Relaxed point defects in Zr5ZnSn3 (Pnma)

Each is one defect in a periodic cell, named by the atoms that it adds and removes. Nearby atoms may have rearranged, and its site needn't be the most stable one. Unless it was free, the lattice is the bulk crystal's, which may come from another functional.

One Zr vacancy (Sn24Zn8Zr39), relaxed in r2SCAN:
71
Lattice="-7.3698 0 7.5993 0 0 15.1985 0 14.1867 30.397" pbc="T T T"
Sn -1.352 0.548 3.498
Zr -0.093 1.344 6.289
Sn -5.199 0.679 8.199
Zn -0.351 3.587 8.397
Zr -2.519 1.866 8.851
Sn -1.43 0.496 11.108
Zr -1.33 3.51 11.347
Zr -3.69 1.316 12.837
Zr -0.014 1.277 13.788
Zr -0.044 5.741 13.808
Sn -2.164 3.495 14.121
Zr -4.987 3.533 15.215
Sn -5.125 0.498 15.477
Zn -0.271 3.332 16.191
Zr -2.547 5.134 16.522
Zr -2.7 1.877 16.558
Zr -6.314 1.896 17.651
Zr -6.287 5.199 17.676
Zn -4.035 3.562 18.209
Sn -1.392 6.547 18.723
Zr -1.289 3.504 18.932
Sn -5.931 3.534 20.097
Zr -3.739 1.333 20.347
Zr -3.765 5.789 20.325
Zr -0.024 5.719 21.435
Sn -2.272 3.579 21.669
Sn -2.255 7.575 22.534
Zr -5.034 3.559 22.844
Sn -5.123 6.598 23.048
Zr -2.722 5.164 24.173
Zr -3.617 8.42 25.235
Zr -6.206 5.263 25.297
Sn -1.435 10.629 25.484
Zn -4.086 3.438 25.747
Sn -1.429 6.533 26.324
Sn -5.949 7.628 26.907
Zn -3.341 10.647 27.404
Sn -5.937 3.448 27.639
Zr -1.098 8.966 27.909
Zr -1.045 12.28 27.94
Zr -3.77 5.668 27.967
Zr -4.744 8.994 29.091
Sn -2.262 7.594 30.132
Zr -2.375 10.631 30.354
Sn -5.062 6.551 30.679
Sn -5.13 10.671 31.497
Zr -7.292 8.437 31.736
Zr -3.618 8.449 32.843
Zr -3.605 12.845 32.846
Sn -1.462 10.627 33.104
Zr -6.047 10.647 34.245
Sn -5.972 7.629 34.462
Zn -3.342 10.734 35.064
Zr -1.099 8.982 35.532
Zr -1 12.315 35.507
Zr -4.711 8.991 36.638
Zr -4.87 12.379 36.762
Zn -7.027 10.595 37.182
Sn -2.347 13.633 37.681
Zr -2.374 10.627 37.948
Sn -5.126 10.609 39.105
Zr -7.31 12.753 39.325
Zr -7.308 8.422 39.376
Zr -3.62 12.824 40.425
Zr -6.06 10.649 41.837
Sn -5.957 13.772 41.961
Zr -4.787 12.326 44.209
Zn -7.021 10.632 44.779
Sn -2.261 13.66 45.329
Zr -7.344 12.855 46.927
Sn -5.945 13.663 49.656

One Zn vacancy (Sn24Zn7Zr40), relaxed in r2SCAN:
71
Lattice="-7.3698 0 7.5993 0 0 15.1985 0 14.1867 30.397" pbc="T T T"
Sn -1.422 0.516 3.498
Zr -0.034 1.255 6.143
Sn -5.011 0.555 7.889
Zr -2.375 1.934 8.896
Sn -1.473 0.516 11.196
Zr -1.361 3.547 11.493
Zr -3.793 1.364 12.818
Zr -0.062 1.347 13.899
Zr -0.062 5.746 13.899
Sn -2.297 3.547 14.169
Zr -5.109 3.547 15.253
Sn -5.154 0.543 15.513
Zn -0.353 3.547 16.01
Zr -2.659 1.886 16.538
Zr -2.659 5.207 16.538
Zr -6.465 1.967 17.655
Zr -6.465 5.126 17.655
Zn -4.114 3.547 18.16
Sn -1.422 6.578 18.696
Zr -1.327 3.547 18.916
Sn -5.936 3.547 20.142
Zr -3.734 1.393 20.348
Zr -3.734 5.701 20.348
Zr -0.034 5.838 21.341
Sn -2.113 3.547 21.675
Sn -2.269 7.621 22.505
Zr -4.903 3.547 22.862
Sn -5.011 6.539 23.087
Zr -2.375 5.159 24.094
Zr -3.603 8.453 25.221
Zr -6.303 1.901 25.254
Zr -6.303 5.193 25.254
Sn -1.439 10.64 25.499
Zn -4.004 3.547 25.713
Sn -1.473 6.577 26.395
Sn -5.932 7.628 26.836
Zn -3.333 10.64 27.446
Sn -5.95 3.547 27.679
Zr -1.042 8.998 27.95
Zr -1.042 12.282 27.95
Zr -3.793 5.73 28.017
Zr -4.784 8.971 29.087
Sn -2.294 7.614 30.129
Zr -2.385 10.64 30.346
Sn -5.154 6.55 30.712
Sn -5.15 10.64 31.507
Zr -7.325 8.415 31.773
Zr -3.631 8.452 32.843
Zr -3.631 12.828 32.843
Sn -1.426 10.64 33.066
Zr -6.05 10.64 34.247
Sn -5.959 7.564 34.465
Zn -3.326 10.64 35.019
Zr -1.055 8.984 35.503
Zr -1.055 12.296 35.503
Zr -4.762 8.968 36.659
Zr -4.762 12.312 36.659
Zn -7.011 10.64 37.204
Sn -2.269 13.659 37.704
Zr -2.37 10.64 37.951
Sn -5.118 10.64 39.091
Zr -7.284 8.424 39.318
Zr -7.284 12.856 39.318
Zr -3.603 12.827 40.42
Zr -6.04 10.64 41.824
Sn -5.932 13.652 42.035
Zr -4.784 12.309 44.286
Zn -7.035 10.64 44.786
Sn -2.294 13.666 45.327
Zr -7.325 12.865 46.972
Sn -5.959 13.716 49.663

One Sn vacancy (Sn23Zn8Zr40, net moment 2.2 μB), relaxed in r2SCAN:
71
Lattice="-7.3698 0 7.5993 0 0 15.1985 0 14.1867 30.397" pbc="T T T"
Sn -1.358 0.493 3.548
Zr -0.163 1.402 6.315
Sn -5.142 0.525 7.884
Zn -0.379 3.554 8.434
Zr -2.659 1.882 8.941
Zr -6.099 1.496 10.385
Sn -1.391 0.516 11.089
Zr -1.313 3.547 11.373
Zr -3.686 1.368 12.754
Zr -0.066 1.307 13.799
Zr -0.057 5.736 13.849
Sn -2.189 3.513 14.14
Zr -4.982 3.579 15.276
Sn -5.14 0.546 15.42
Zn -0.303 3.329 16.192
Zr -2.545 5.172 16.521
Zr -2.686 1.87 16.591
Zr -6.272 1.911 17.661
Zr -6.311 5.203 17.681
Zn -4.028 3.591 18.214
Sn -1.412 6.558 18.735
Zr -1.295 3.503 18.987
Sn -5.93 3.544 20.119
Zr -3.75 1.351 20.336
Zr -3.763 5.768 20.357
Zr -0.056 5.731 21.454
Sn -2.289 3.569 21.71
Sn -2.248 7.611 22.534
Zr -5.037 3.534 22.881
Sn -5.113 6.578 23.076
Zr -2.667 5.199 24.163
Zr -3.62 8.44 25.224
Zr -6.29 5.191 25.28
Sn -1.456 10.677 25.467
Zn -4.057 3.517 25.813
Sn -1.423 6.571 26.333
Sn -5.946 7.591 26.879
Zn -3.344 10.685 27.406
Sn -5.922 3.518 27.735
Zr -1.096 9.004 27.889
Zr -1.067 12.308 27.927
Zr -3.745 5.709 27.986
Zr -4.757 8.983 29.055
Sn -2.266 7.627 30.117
Zr -2.375 10.666 30.316
Sn -5.077 6.585 30.69
Sn -5.112 10.738 31.414
Zr -7.271 8.502 31.73
Zr -3.612 8.502 32.816
Zr -3.62 12.858 32.832
Sn -1.432 10.657 33.078
Zr -6.041 10.649 34.188
Sn -5.954 7.639 34.45
Zn -3.293 10.702 35.018
Zr -1.066 8.986 35.517
Zr -0.914 12.347 35.531
Zr -4.723 8.992 36.639
Zr -4.807 12.288 36.65
Zn -7.025 10.613 37.161
Sn -2.335 13.651 37.694
Zr -2.371 10.644 37.925
Sn -5.132 10.641 39.081
Zr -7.338 12.816 39.261
Zr -7.301 8.415 39.351
Zr -3.698 12.866 40.477
Zr -6.032 10.634 41.82
Zr -4.897 12.492 43.975
Zn -7.003 10.645 44.77
Sn -2.323 13.673 45.302
Zr -7.335 12.879 46.895
Sn -5.956 13.668 49.637
